Relaxed structures: amorphous Sb45Ge21Te26Se8

A learned potential made each cell by melting and quenching, and DFT then relaxed it at 0 K.

A cell of the glass, with its volume free (Ge21Sb44Se8Te26), relaxed in r2SCAN+rVV10:
99
Lattice="14.6332 0 0 0 14.6332 0 0 0 14.6332" pbc="T T T"
Sb 5.286 8.53 0.097
Sb 2.328 9.822 0.101
Sb 9.705 9.152 0.196
Te 14.127 10.639 0.283
Sb 2.228 2.241 0.452
Sb 9.165 6.266 0.571
Sb 1.218 14.097 0.563
Sb 11.229 13.019 0.786
Te 9.267 2.307 0.894
Sb 2.903 5.503 1.223
Sb 4.821 1.671 1.603
Sb 12.504 8.662 1.699
Sb 3.154 12.156 1.77
Te 7.332 13.928 1.92
Ge 13.051 1.951 2.032
Se 12.749 4.347 2.085
Sb 5.505 4.518 2.133
Ge 2.34 8.066 2.136
Sb 6.034 11.462 2.121
Ge 6.301 7.359 2.378
Sb 10.752 0.604 2.613
Ge 8.431 8.771 2.6
Sb 13.858 12.354 2.737
Te 10.229 6.834 3.172
Sb 0.075 7.112 3.215
Te 0.692 1.575 3.491
Ge 4.271 8.164 3.708
Te 11.897 10.571 3.814
Sb 1.531 11.103 4.154
Te 3.808 14.14 4.345
Te 1.61 4.868 4.41
Se 8.51 10.336 4.456
Te 9.262 3.274 4.601
Ge 5.535 12.243 4.616
Te 5.026 3.403 4.673
Se 12.747 13.993 5.128
Sb 12.027 3.68 5.307
Sb 7.435 6.372 5.355
Ge 3.283 6.595 5.38
Sb 14.299 9.054 5.362
Te 4.603 9.993 5.743
Te 9.378 13.668 5.662
Ge 0.221 0.268 5.76
Ge 7.146 8.979 5.909
Se 12.256 6.2 6.021
Ge 1.595 12.839 6.244
Ge 6.987 13.147 6.415
Ge 12.265 12.139 6.795
Sb 5.987 0.954 6.921
Sb 8.889 1.57 6.896
Sb 5.167 5.454 6.86
Te 1.865 8.095 6.995
Se 14.547 11.464 7.411
Sb 0.029 2.171 7.722
Te 11.224 9.189 7.727
Te 11.851 2.427 7.82
Sb 8.684 5.266 7.759
Ge 3.592 12.537 7.825
Ge 11.032 6.532 8.124
Sb 0.291 5.816 8.445
Sb 7.804 9.288 8.409
Se 3.082 2.26 8.739
Sb 6.561 11.828 8.819
Sb 5.339 7.919 9.003
Ge 12.419 13.398 9.052
Ge 3.636 14.607 9.34
Se 6.081 0.297 9.482
Sb 2.887 5.884 9.722
Te 14.483 0.31 9.835
Ge 7.13 6.141 9.793
Te 2.471 11.031 9.756
Te 10.057 14.572 9.768
Te 14.114 8.131 9.864
Sb 10.679 10.091 10.398
Sb 6.404 3.671 10.6
Ge 11.782 6.151 10.569
Ge 3.681 3.534 10.729
Sb 8.754 12.292 10.712
Te 13.813 4.201 10.752
Se 12.689 11.662 10.761
Sb 4.913 10.626 11.078
Te 10.009 4.062 11.211
Sb 8.993 6.677 11.68
Sb 1.722 7.583 11.695
Ge 3.239 14.346 11.782
Te 1.213 12.958 12.614
Ge 3.403 2.007 12.698
Te 5.254 12.99 12.778
Sb 9.287 0.959 13
Sb 0.422 5.392 13.031
Te 7.351 9.325 13.036
Sb 11.95 14.361 12.984
Sb 6.685 4.643 13.282
Sb 4.269 6.227 13.37
Te 12.776 6.999 13.548
Sb 5.921 1.824 13.573
Te 13.623 1.724 14.059
Sb 8.599 13.017 14.178
Sb 11.43 4.521 14.381

A cell of the glass, with its volume free (Ge21Sb46Se8Te26), relaxed in r2SCAN+rVV10:
101
Lattice="14.6735 0 0 0 14.6735 0 0 0 14.6735" pbc="T T T"
Ge 10.576 6.361 0.133
Te 0.053 11.404 0.227
Sb 11.05 11.464 0.151
Sb 13.678 8.198 0.387
Se 7.717 8.649 0.687
Ge 14.351 14.262 0.765
Sb 6.058 14.486 0.827
Sb 14.403 2.572 1.008
Sb 8.274 11.172 1.128
Ge 2.48 11.85 1.343
Te 3.848 1.874 1.396
Sb 2.063 5.587 1.434
Ge 10.589 0.751 1.469
Sb 6.609 5.114 1.609
Sb 11.715 3.207 2.008
Sb 5.21 11.02 2.251
Te 8.343 0.067 2.643
Sb 14.166 6.378 2.641
Sb 4.404 6.817 2.613
Te 12.421 13.908 2.627
Sb 10.863 6.452 2.829
Te 1.867 13.903 2.945
Te 12.835 10.297 3.371
Sb 5.56 2.772 3.495
Sb 0.933 2.258 3.583
Ge 8.268 6.234 3.605
Sb 10.327 9.17 3.824
Te 1.807 9.85 3.817
Te 5.472 13.011 4.14
Sb 12.767 1.95 4.43
Ge 4.06 4.812 4.353
Ge 14.367 8.422 4.353
Sb 5.031 9.075 4.438
Sb 1.424 4.77 4.935
Te 8.304 3.914 4.956
Se 9.148 11.938 5.086
Ge 7.444 8.181 5.167
Sb 1.534 12.35 5.25
Sb 13.195 12.492 5.833
Te 4.495 1.399 5.888
Te 12.697 4.217 6.263
Sb 10.877 7.683 6.265
Se 10.076 0.574 6.381
Ge 7.96 10.362 6.469
Ge 7.43 0.973 6.589
Ge 4.786 5.436 6.601
Sb 5.418 11.489 6.641
Ge 13.502 8.254 6.662
Sb 1.469 0.569 6.823
Te 2.769 7.157 6.764
Ge 10.524 12.837 6.917
Sb 1.296 3.387 7.482
Sb 6.831 6.885 7.483
Ge 13.725 10.527 7.561
Sb 9.233 4.375 7.765
Te 13.601 14.547 7.884
Sb 4.206 3.253 8.048
Sb 11.34 2.392 8.099
Te 6.563 13.652 8.202
Sb 4.668 8.71 8.264
Sb 9.765 9.317 8.434
Sb 1.53 10.721 8.485
Sb 14.561 6.702 8.633
Te 7.409 2.49 8.863
Sb 2.98 14.001 9.074
Ge 12.046 10.569 9.355
Sb 9.221 12.932 9.527
Sb 11.834 7.197 9.663
Sb 0.669 12.882 10.293
Sb 1.173 8.648 10.45
Te 14.208 2.392 10.536
Te 11.008 4.716 10.538
Se 11.712 12.628 10.46
Ge 3.71 7.741 10.616
Te 3.43 5.063 10.747
Te 4.611 11.032 10.813
Se 3.504 1.182 10.854
Sb 8.196 10.635 11.01
Te 10.226 1.787 11.198
Sb 0.706 4.872 11.631
Sb 12.639 9.158 11.578
Se 8.395 7.212 11.651
Sb 7.705 4.776 12.126
Sb 1.38 0.799 12.264
Sb 2.189 11.371 12.315
Sb 8.614 14.384 12.274
Ge 5.293 8.786 12.356
Ge 10.351 10.138 12.589
Ge 12.419 2.248 12.738
Se 12.81 14.446 13.178
Te 6.874 11.946 13.421
Te 6.739 1.539 13.463
Te 5.431 5.517 13.727
Ge 9.326 8.144 13.651
Sb 1.953 3.261 13.819
Se 12.715 6.028 13.795
Sb 1.497 7.296 13.839
Te 3.28 13.484 13.956
Ge 10.598 14.021 14.087
Te 9.265 4.11 14.424
Te 3.523 9.132 14.443

A cell of the glass, with its volume free (Ge21Sb44Se8Te26), relaxed in r2SCAN+rVV10:
99
Lattice="14.6491 0 0 0 14.6491 0 0 0 14.6491" pbc="T T T"
Sb 10.045 1.404 0.276
Sb 13.873 3.241 0.41
Sb 12.575 5.857 0.728
Te 5.174 8.05 0.758
Sb 11.764 13.836 0.982
Ge 9.883 6.384 1.217
Sb 6.095 2.846 1.258
Se 2.472 4.622 1.379
Ge 6.317 10.289 1.447
Ge 4.277 11.661 1.495
Sb 2.002 8.147 1.605
Sb 7.194 0.264 1.833
Ge 3.333 2.332 2.016
Te 14.026 11.589 2.295
Sb 9.636 12.393 2.339
Sb 11.248 2.956 2.428
Sb 11.575 10.169 2.497
Sb 4.609 13.937 2.782
Sb 14.202 6.999 2.904
Ge 12.577 0.734 3.122
Sb 0.588 1.171 3.19
Ge 0.628 4.423 3.159
Te 2.65 10.407 3.192
Se 9.429 7.497 3.333
Sb 4.048 6.919 3.52
Sb 6.424 5.182 3.606
Sb 7.272 10.103 3.923
Sb 0.708 13.132 4.368
Sb 7.041 1.311 4.515
Sb 9.209 3.207 4.524
Ge 5.94 12.353 4.502
Sb 4.522 3.273 4.827
Sb 10.746 5.951 4.978
Te 2.308 5.238 5.201
Sb 12.284 10.242 5.29
Sb 11.467 14.214 5.274
Sb 5.174 8.785 5.467
Sb 13.184 7.472 5.619
Se 7.548 13.696 5.721
Te 13.08 3.672 5.814
Ge 6.664 6.563 5.94
Sb 0.577 1.874 6.028
Ge 11.044 2.051 6.176
Ge 4.344 11.838 6.342
Te 1.874 8.345 6.717
Te 9.871 9.768 6.736
Sb 1.751 11.142 6.692
Te 3.551 14.467 6.727
Sb 13.819 14.158 6.875
Sb 5.205 4.691 7.236
Sb 8.974 6.229 7.338
Sb 7.787 3.488 7.571
Ge 6.077 0.053 8.016
Se 0.994 4.873 8.474
Se 13.46 10.999 8.484
Te 6.01 11.938 8.485
Te 10.164 13.371 8.499
Se 10.741 2.266 8.584
Ge 11.061 10.955 8.765
Sb 1.865 13.259 8.758
Sb 2.882 2.913 9.142
Te 12.885 7.189 9.109
Ge 1.133 7.376 9.234
Sb 12.277 0.315 9.492
Sb 6.257 8.108 9.529
Se 4.041 6.795 9.988
Ge 7.109 4.088 10.106
Te 4.753 0.804 10.487
Sb 13.956 4.388 10.451
Ge 4.638 4.494 10.512
Te 1.996 10.096 10.451
Sb 4.085 12.648 10.502
Sb 8.322 6.402 10.648
Ge 14.078 10.573 10.824
Te 0.95 2.054 11.07
Te 10.397 9.928 11.123
Ge 12.667 8.56 11.31
Sb 7.894 14.283 11.287
Te 6.034 9.809 11.814
Te 8.212 2.487 11.909
Te 13.75 12.765 12.13
Te 0.819 6.08 12.25
Se 10.33 14.098 12.265
Te 10.865 4.982 12.742
Sb 3.393 9.128 12.919
Sb 12.018 2.404 13.007
Te 4.517 4.587 13.099
Ge 11.329 12.037 13.226
Sb 7.092 6.613 13.252
Ge 13.571 7.483 13.435
Ge 5.269 1.862 13.485
Te 6.49 13.609 13.618
Ge 1.656 3.504 13.694
Te 2.998 11.804 13.896
Te 9.392 8.39 14.236
Te 0.297 9.541 14.214
Te 2.746 0.958 14.353
Sb 8.486 4.34 14.526
Sb 8.314 11.319 14.53

A cell of the glass, with its volume free (Ge21Sb46Se8Te26), relaxed in r2SCAN+rVV10:
101
Lattice="14.6657 0 0 0 14.6657 0 0 0 14.6657" pbc="T T T"
Sb 12.21 10.988 0.125
Sb 0.943 1.972 0.246
Sb 7.229 7.374 0.417
Te 0.087 7.524 0.42
Sb 7.848 0.05 0.525
Ge 4.105 13.203 0.528
Ge 14.547 12.359 0.618
Te 6.024 2.204 0.664
Sb 10.256 4.029 0.807
Sb 2.639 4.333 1.298
Sb 4.203 8.279 1.622
Se 3.082 0.206 1.894
Sb 11.431 8.581 1.877
Te 6.301 12.727 1.909
Ge 7.827 3.633 1.954
Sb 0.024 5.274 2.243
Sb 11.344 0.591 2.254
Sb 1.51 8.988 2.477
Ge 6.914 5.81 2.567
Te 10.126 12.787 2.731
Sb 8.848 9.219 2.986
Se 0.09 12.901 2.99
Ge 5.269 0.748 3.114
Sb 4.214 5.89 3.239
Sb 11.284 5.659 3.267
Te 0.011 2.24 3.828
Te 5.213 9.824 3.869
Sb 3.156 11.765 3.866
Ge 13.347 14.618 3.869
Se 7.952 2.456 4.039
Te 12.952 9.754 4.016
Ge 10.24 1.851 4.393
Sb 8.74 6.634 4.352
Te 1.182 6.963 4.433
Te 3.628 2.797 4.467
Ge 11.345 11.824 4.864
Ge 11.382 3.873 5.272
Ge 9.429 10.348 5.391
Te 4.65 13.468 5.673
Se 7.409 11.649 5.783
Sb 2.363 0.448 5.865
Sb 12.416 7.608 5.909
Sb 1.551 10.477 5.943
Sb 5.112 6.7 6.064
Te 9.659 0.17 6.307
Sb 13.511 2.685 6.388
Sb 12.699 13.669 6.362
Sb 5.178 3.824 6.704
Te 9.735 4.568 7.145
Sb 0.784 12.886 7.258
Sb 7.287 7.885 7.547
Sb 10.28 8.866 7.462
Ge 6.25 10.403 7.529
Ge 3.694 10.28 7.552
Sb 0.275 4.908 7.688
Te 6.482 0.623 7.833
Te 3.111 7.674 7.892
Ge 2.807 3.894 8.027
Te 12.999 9.586 7.992
Ge 2.532 1.477 8.342
Sb 10.685 2.044 8.364
Te 9.442 11.94 8.834
Sb 0.096 0.852 9.363
Sb 7.169 4.007 9.406
Sb 6.802 11.921 9.728
Sb 4.521 0.548 9.842
Sb 0.418 11.7 9.924
Sb 8.38 1.489 10.035
Ge 14.464 3.459 9.967
Sb 3.301 11.3 10.012
Ge 6.684 7.493 10.084
Ge 4.252 7.052 10.245
Ge 3.438 4.691 10.273
Te 10.562 7.109 10.327
Te 11.634 14.579 10.394
Se 12.175 3.852 10.512
Te 0.149 7.04 10.564
Sb 11.432 11.053 10.867
Ge 7.15 9.668 11.119
Sb 5.225 3.02 11.317
Sb 8.205 5.727 11.485
Sb 1.363 14.069 11.498
Sb 3.065 8.976 11.793
Sb 1.331 4.638 11.902
Ge 12.023 2.02 12.223
Sb 9.545 9.318 12.241
Sb 12.65 7.037 12.363
Sb 13.612 9.771 12.626
Ge 7.171 13.905 12.691
Se 2.4 2.181 12.806
Te 9.429 2.505 12.859
Sb 10.92 13.034 12.95
Se 4.768 13.727 12.968
Te 5.467 9.728 13.13
Te 5.659 5.532 13.509
Te 13.976 14.331 13.493
Te 8.518 11.678 13.823
Sb 2.834 6.4 13.999
Te 13.647 3.895 14.227
Se 9.704 6.4 14.515
Te 2.234 11.3 14.549

A cell of the glass, with its volume free (Ge21Sb44Se8Te26), relaxed in r2SCAN+rVV10:
99
Lattice="14.621 0 0 0 14.621 0 0 0 14.621" pbc="T T T"
Te 7.812 8.113 0.111
Ge 7.284 2.077 0.208
Sb 7.498 12.29 0.444
Sb 1.017 5.718 0.498
Sb 9.853 10.579 0.539
Ge 5.917 9.98 0.617
Se 9.563 1.564 0.731
Se 3.204 7.151 0.667
Ge 14.146 7.94 0.775
Ge 4.049 14.416 0.805
Se 1.85 0.83 1.086
Sb 10.508 5.834 1.052
Sb 4.011 3.37 1.481
Ge 5.653 1.326 1.869
Sb 1.133 9.684 1.966
Te 3.885 12.101 2.147
Sb 13.045 2.874 2.293
Sb 14.498 13.378 2.44
Se 5.74 4.95 2.585
Sb 12.39 7.279 2.652
Sb 13.113 10.78 2.827
Ge 3.815 6.571 3.01
Sb 14.503 5.259 3.23
Sb 1.977 2.379 3.256
Sb 10.526 3.942 3.291
Sb 8.163 7.562 3.363
Te 5.515 8.565 3.774
Se 9.838 13.716 3.775
Sb 6.311 12.432 3.946
Ge 5.621 0.412 4.125
Te 9.264 10.063 4.29
Sb 2.029 12.652 4.265
Te 1.292 8.093 4.475
Ge 3.191 0.474 4.649
Te 13.652 0.482 4.604
Ge 13.814 9.537 5.108
Sb 11.841 12.933 5.205
Sb 7.823 5.461 5.422
Te 7.389 1.682 5.545
Sb 11.977 5.244 5.61
Te 3.841 4.981 5.89
Sb 8.326 13.681 6.032
Te 4.76 11.525 6.111
Ge 12.238 7.917 6.185
Te 11.024 1.952 6.534
Te 0.394 3.531 6.634
Sb 5.717 7.06 6.595
Sb 9.775 8.847 6.782
Te 14.326 11.319 6.934
Te 2.902 1.196 7.13
Ge 1.492 6.096 7.119
Sb 9.761 5.686 7.512
Ge 4.345 13.606 7.731
Sb 10.715 14.002 7.717
Te 3.142 8.633 8.018
Ge 4.68 3.578 8.187
Sb 9.378 2.973 8.542
Te 13.46 7.457 8.545
Te 14.137 0.075 8.746
Sb 10.065 10.872 8.796
Ge 14.182 2.664 8.947
Te 6.638 14.138 8.885
Ge 2.641 4.994 9.079
Sb 0.742 9.733 9.131
Te 7.37 9.926 9.08
Te 6.289 5.876 9.245
Te 2.727 12.259 9.374
Sb 11.8 3.308 10.078
Ge 11.73 9.131 10.285
Sb 3.867 6.996 10.382
Se 10.295 7.121 10.706
Sb 5.877 11.823 10.692
Sb 0.861 4.085 10.847
Sb 5.863 2.651 10.879
Se 13.439 11.952 10.919
Sb 3.268 1.162 11.147
Sb 0.739 13.85 11.185
Sb 11.651 0.862 11.644
Sb 12.967 5.506 11.635
Sb 8.129 8.29 11.699
Se 8.579 14.499 11.809
Ge 2.378 10.576 12.028
Te 8.725 4.082 12.095
Te 1.075 8.115 12.068
Sb 9.866 10.524 12.258
Ge 7.885 12.274 12.426
Sb 4.709 4.687 12.595
Ge 6.61 0.9 12.745
Te 4.875 9.739 12.716
Sb 4.529 13.806 12.839
Te 13.987 1.1 13.133
Sb 2.295 3.022 13.135
Sb 13.045 8.671 13.077
Ge 13.393 11.343 13.238
Ge 10.47 2.559 13.361
Sb 12.423 4.176 14.247
Te 1.172 11.862 14.162
Sb 7.028 4.771 14.451
Te 11.668 12.858 14.476

A cell of the glass, with its volume free (Ge21Sb46Se8Te26), relaxed in r2SCAN+rVV10:
101
Lattice="14.8037 0 0 0 14.8037 0 0 0 14.8037" pbc="T T T"
Ge 5.762 9.311 0.022
Te 11.626 1.724 0.104
Sb 9.64 9.571 0.157
Sb 8.574 2.984 0.265
Sb 13.372 10.415 0.266
Sb 3.68 4.085 0.446
Te 7.923 13.271 0.541
Ge 10.212 5.184 0.635
Ge 13.777 14.356 0.958
Ge 7.457 10.747 1.173
Sb 2.63 6.641 1.491
Te 0.43 12.096 1.501
Te 13.827 7.945 1.583
Ge 5.017 7.755 1.759
Te 0.895 1.241 1.892
Ge 6.859 6.176 1.88
Sb 6.024 0.05 1.96
Se 12.104 4.65 2.007
Te 11.211 11.003 2.036
Te 4.091 12.77 1.996
Sb 9.276 7.293 2.116
Te 8.404 2.56 3.103
Sb 4.266 3.324 3.257
Sb 11.838 14.359 3.257
Ge 6.631 4.473 3.664
Sb 2.683 10.011 3.728
Ge 10.891 5.715 3.848
Sb 6.959 10.948 3.816
Sb 13.714 9.31 4.042
Ge 1.088 0.17 4.244
Sb 2.909 5.701 4.234
Sb 5.205 8.68 4.197
Ge 3.187 13.613 4.336
Te 12.585 2.021 4.513
Sb 0.448 4.176 4.464
Sb 9.331 9.527 4.636
Sb 9.242 13.782 4.727
Sb 13.883 13.287 5.003
Se 1.147 8.444 5.14
Sb 12.209 7.38 5.546
Sb 10.438 3.634 5.599
Te 5.189 14.704 5.597
Se 3.007 11.673 5.697
Ge 1.491 2.051 5.815
Sb 4.098 2.455 6.056
Sb 7.469 4.974 6.184
Ge 8.004 7.8 6.254
Sb 10.298 11.682 6.383
Sb 14.316 5.793 6.703
Sb 12.87 0.398 7.01
Sb 9.401 0.881 6.978
Sb 5.031 6.015 7.405
Te 5.766 8.835 7.46
Sb 7.642 11.76 7.51
Ge 7.554 2.667 7.752
Te 12.232 4.183 7.774
Ge 0.531 1.089 7.909
Te 14.713 11.637 7.93
Sb 9.573 7.807 8.457
Sb 5.357 1.605 8.885
Se 2.295 4.425 8.884
Te 2.339 8.453 8.877
Sb 1.864 13.744 8.961
Sb 8.991 13.717 9.094
Ge 9.345 3.548 9.439
Sb 12.46 13.193 9.409
Sb 12.928 8.621 9.464
Sb 7.75 9.825 9.644
Sb 0.297 2.976 9.825
Ge 5.956 5.826 9.903
Ge 0.411 9.954 9.884
Te 5.008 12.16 9.907
Se 8.403 5.932 10.001
Ge 1.572 6.339 10.206
Sb 13.686 6.014 10.421
Te 11.329 0.949 10.63
Sb 6.69 14.532 10.659
Ge 14.742 13.541 10.836
Se 3.273 0.323 11.139
Sb 5.346 3.485 11.092
Sb 4.973 8.019 11.217
Ge 11.443 11.633 11.54
Te 8.029 2.64 11.604
Te 8.859 11.781 11.829
Te 11.622 9.027 11.909
Te 0.795 11.352 12.079
Sb 1.896 2.401 12.181
Te 2.888 6.412 12.487
Sb 5.416 12.126 12.71
Ge 12.811 2.865 12.757
Te 14.707 0.482 12.904
Te 11.053 5.417 12.948
Te 7.19 7.983 13.065
Sb 10.315 14.686 13.084
Sb 13.607 6.608 13.279
Se 12.216 12.918 13.484
Sb 3.274 13.931 13.518
Se 3.873 10.231 13.714
Te 0.029 4.19 14.172
Te 5.121 1.168 14.306
Sb 6.348 4.827 14.49
